Relaxed crystal structures

SrOs2O7 (I4/mmm), relaxed in r2SCAN:
{"group": "I4/mmm", "cell": {"a": 3.851, "c": 16.409}, "sites": [["Sr", "2b", 0, 0, 0.5], ["Os", "4e", 0, 0, 0.1248], ["O", "2a", 0, 0, 0], ["O", "4e", 0, 0, 0.2294], ["O", "8g", 0, 0.5, 0.1115]]}

Cs2Os2O9 (P1), no spin, relaxed in r2SCAN:
{"group": "P1", "cell": {"a": 8.436, "b": 6.047, "c": 8.271, "alpha": 112.91, "beta": 123.48, "gamma": 46.17}, "sites": [["Cs", "1a", 0, 0, 0], ["Cs", "1a", 0.7563, 0.4498, 0.4715], ["Os", "1a", 0.4691, 0.9522, 0.9452], ["Os", "1a", 1.2129, 0.5705, 0.5455], ["O", "1a", 0.4775, 0.3178, 0.7301], ["O", "1a", 0.6312, 0.7076, 0.8051], ["O", "1a", 0.5174, 0.7633, 0.0991], ["O", "1a", 0.9317, 0.7965, 0.5468], ["O", "1a", 0.6724, 1.0277, 0.1153], ["O", "1a", 0.2446, 0.6842, 0.4098], ["O", "1a", 1.1875, 0.2953, 0.3846], ["O", "1a", 0.2249, 0.895, 0.7382], ["O", "1a", 1.2162, 0.3362, 0.8982]]}

Sr2Nb3O9 (P4/mmm), relaxed in r2SCAN:
{"group": "P4/mmm", "cell": {"a": 3.974, "c": 12.031}, "sites": [["Sr", "2g", 0, 0, 0.1776], ["Nb", "1c", 0.5, 0.5, 0], ["Nb", "2h", 0.5, 0.5, 0.3421], ["O", "2f", 0, 0.5, 0], ["O", "2h", 0.5, 0.5, 0.1644], ["O", "4i", 0, 0.5, 0.3212], ["O", "1d", 0.5, 0.5, 0.5]]}

SrTa2O6 (P4/mmm), relaxed in PBEsol:
{"group": "P4/mmm", "cell": {"a": 3.929, "c": 7.949}, "sites": [["Sr", "1a", 0, 0, 0], ["Ta", "2h", 0.5, 0.5, 0.2596], ["O", "1c", 0.5, 0.5, 0], ["O", "1d", 0.5, 0.5, 0.5], ["O", "4i", 0, 0.5, 0.2324]]}
